Relaxed structures: R-3m Bi3Se4(0001) on P63/mmc Ta2GaC(0001)

7 cells of Bi3Se4(0001) on 13 of Ta2GaC(0001), with [5-4-10] along [7-5-20]; the film is strained by −2.5% and −2.5% in the plane and +4.1% along its normal. The learned potential PET-MAD placed the film on the substrate, for up to three pairs of terminations. DFT then relaxed up to 6 Å on each side of the interface, with the rest of the substrate held and the rest of the film rigid, and the same atoms of each slab alone.

The interface (21 Bi, 26 C, 26 Ga, 28 Se and 52 Ta atoms), relaxed in r2SCAN+rVV10:
153
Lattice="-3.0966 10.7269 0 -7.7415 -8.0451 0 0 0 38.4" pbc="T T F"
Ta -7.737 -6.256 6.549
Ta -6.189 -3.574 6.549
Ta -7.737 -0.892 6.549
Ta -4.641 -0.892 6.549
Ta -1.544 -0.892 6.549
Ta -9.286 1.79 6.549
Ta -6.189 1.79 6.549
Ta -3.093 1.79 6.549
Ta -7.737 4.471 6.549
Ta -4.641 4.471 6.549
Ta -1.544 4.471 6.549
Ta -6.189 7.153 6.549
Ta -3.093 7.153 6.549
C -6.189 -5.362 7.819
C -7.737 -2.681 7.819
C -4.64 -2.681 7.819
C -9.285 0.001 7.819
C -6.189 0.001 7.819
C -3.092 0.001 7.819
C -10.834 2.683 7.819
C -7.737 2.683 7.819
C -4.64 2.683 7.819
C -1.544 2.683 7.819
C -6.189 5.364 7.819
C -3.092 5.364 7.819
C -4.64 8.046 7.819
Ta -7.739 -4.468 9.059
Ta -4.643 -4.468 9.059
Ta -9.288 -1.786 9.059
Ta -6.191 -1.786 9.059
Ta -3.095 -1.786 9.059
Ta -7.739 0.895 9.059
Ta -4.643 0.895 9.059
Ta -1.546 0.895 9.059
Ta -9.288 3.577 9.059
Ta -6.191 3.577 9.059
Ta -3.095 3.577 9.059
Ta -4.643 6.259 9.059
Ta -3.095 8.941 9.059
Ga -7.741 -6.257 11.19
Ga -6.193 -3.576 11.19
Ga -7.741 -0.894 11.19
Ga -4.645 -0.894 11.19
Ga -1.548 -0.894 11.19
Ga -9.29 1.788 11.19
Ga -6.193 1.788 11.19
Ga -3.097 1.788 11.19
Ga -7.741 4.47 11.19
Ga -4.645 4.47 11.19
Ga -1.548 4.469 11.19
Ga -6.193 7.151 11.19
Ga -3.097 7.151 11.19
Ta -7.743 -4.484 13.322
Ta -4.637 -4.476 13.339
Ta -9.284 -1.772 13.321
Ta -6.19 -1.78 13.333
Ta -3.095 -1.783 13.348
Ta -7.742 0.906 13.346
Ta -4.658 0.888 13.341
Ta -1.557 0.882 13.327
Ta -9.286 3.57 13.341
Ta -3.117 3.578 13.321
Ta -4.659 6.257 13.335
Ta -3.099 8.944 13.338
Ta -6.196 3.571 13.351
C -7.75 -2.67 14.547
C -1.558 2.674 14.542
C -3.117 5.363 14.546
C -6.195 -5.374 14.566
C -4.639 -2.685 14.567
C -9.274 0.003 14.576
C -6.19 0 14.586
C -3.106 -0.01 14.575
C -7.746 2.686 14.592
C -4.658 2.685 14.576
C -6.196 5.373 14.585
C -4.651 8.053 14.579
C -3.101 10.719 14.573
Ta -6.211 -3.569 15.747
Ta -1.573 4.466 15.723
Ta -7.762 -6.261 15.788
Ta -7.728 -0.897 15.819
Ta -4.637 -0.912 15.835
Ta -1.561 -0.884 15.834
Ta -9.289 1.781 15.832
Ta -6.198 1.792 15.844
Ta -3.11 1.783 15.755
Ta -7.741 4.475 15.824
Ta -4.654 4.466 15.831
Ta -3.097 7.141 15.751
Ta -6.197 7.162 15.837
Ga -7.71 -4.553 17.811
Ga -4.611 -4.467 17.939
Ga -6.146 -1.904 17.95
Ga -9.16 -1.729 17.895
Ga -4.901 0.697 17.922
Ga -9.192 3.692 17.905
Ga -3.157 3.702 17.929
Ga -4.722 6.298 17.899
Ga -3.098 9.034 17.901
Ga -3.002 -1.713 18.03
Ga -1.382 0.85 17.996
Ga -7.823 0.938 17.981
Ga -6.099 3.507 17.969
Se -3.289 1.66 19.433
Se -1.389 4.435 19.566
Se -3.254 7.296 19.595
Se -10.442 3.017 19.845
Se -5.566 -3.37 19.88
Se -7.492 0.35 20.29
Se -6.308 4.261 20.304
Bi -3.469 -1.498 20.841
Bi -7.313 2.371 22.076
Bi -6.791 -6.486 22.237
Bi -4.159 7.962 22.187
Bi -1.584 3.97 22.369
Bi -2.044 0.92 22.645
Bi -4.557 4.906 22.572
Se -2.255 -1.437 25.018
Se -8.904 1.644 25.044
Se -4.69 2.032 25.045
Se -7.151 5.469 25.027
Se -2.975 5.844 25.03
Se -8.212 -5.59 25.077
Se -6.483 -1.784 25.073
Bi -6.258 -4.222 26.616
Bi -8.691 -0.774 26.616
Bi -4.488 -0.391 26.616
Bi -0.286 -0.008 26.616
Bi -6.922 3.057 26.616
Bi -2.719 3.44 26.616
Bi -5.152 6.888 26.616
Se -8.471 -3.198 28.318
Se -4.268 -2.815 28.318
Se -6.701 0.633 28.318
Se -2.499 1.016 28.318
Se -9.134 4.081 28.318
Se -4.932 4.464 28.318
Se -3.162 8.295 28.318
Bi -8.248 -5.626 30.368
Bi -6.478 -1.795 30.368
Bi -2.276 -1.412 30.368
Bi -8.911 1.653 30.368
Bi -4.709 2.036 30.368
Bi -7.142 5.484 30.368
Bi -2.939 5.867 30.368
Se -6.261 -4.22 31.838
Se -8.694 -0.772 31.838
Se -4.491 -0.389 31.838
Se -0.289 -0.006 31.838
Se -6.924 3.059 31.838
Se -2.722 3.442 31.838
Se -5.155 6.89 31.838

The strained slab of R-3m Bi3Se4(0001) alone (21 Bi and 28 Se atoms), relaxed in r2SCAN+rVV10:
49
Lattice="-3.0966 10.7269 0 -7.7415 -8.0451 0 0 0 24" pbc="T T F"
Se -6.51 -4.616 6.833
Se -8.943 -1.168 6.833
Se -4.741 -0.785 6.834
Se -0.537 -0.402 6.834
Se -7.173 2.664 6.834
Se -2.971 3.046 6.834
Se -5.404 6.495 6.833
Bi -8.713 -3.603 8.27
Bi -4.511 -3.22 8.27
Bi -6.944 0.228 8.27
Bi -2.74 0.611 8.269
Bi -9.376 3.677 8.27
Bi -5.173 4.06 8.27
Bi -3.405 7.89 8.27
Se -6.731 -2.182 10.314
Se -2.529 -1.799 10.314
Se -9.164 1.265 10.314
Se -4.962 1.649 10.314
Se -0.759 2.031 10.314
Se -7.395 5.096 10.314
Se -3.192 5.48 10.314
Bi -6.506 -4.616 11.999
Bi -8.939 -1.168 11.999
Bi -4.737 -0.785 11.999
Bi -0.534 -0.402 11.999
Bi -7.17 2.663 11.999
Bi -2.967 3.046 11.999
Bi -5.4 6.494 11.999
Se -8.719 -3.592 13.7
Se -4.516 -3.209 13.7
Se -6.95 0.239 13.7
Se -2.747 0.622 13.7
Se -9.383 3.687 13.7
Se -5.18 4.07 13.7
Se -3.411 7.901 13.7
Bi -6.726 -2.189 15.751
Bi -2.524 -1.806 15.751
Bi -9.159 1.259 15.751
Bi -4.957 1.642 15.751
Bi -0.754 2.025 15.751
Bi -7.39 5.09 15.751
Bi -3.187 5.473 15.751
Se -6.509 -4.614 17.221
Se -8.942 -1.166 17.221
Se -4.739 -0.783 17.221
Se -0.537 -0.4 17.221
Se -7.172 2.665 17.221
Se -2.97 3.048 17.221
Se -5.403 6.496 17.221
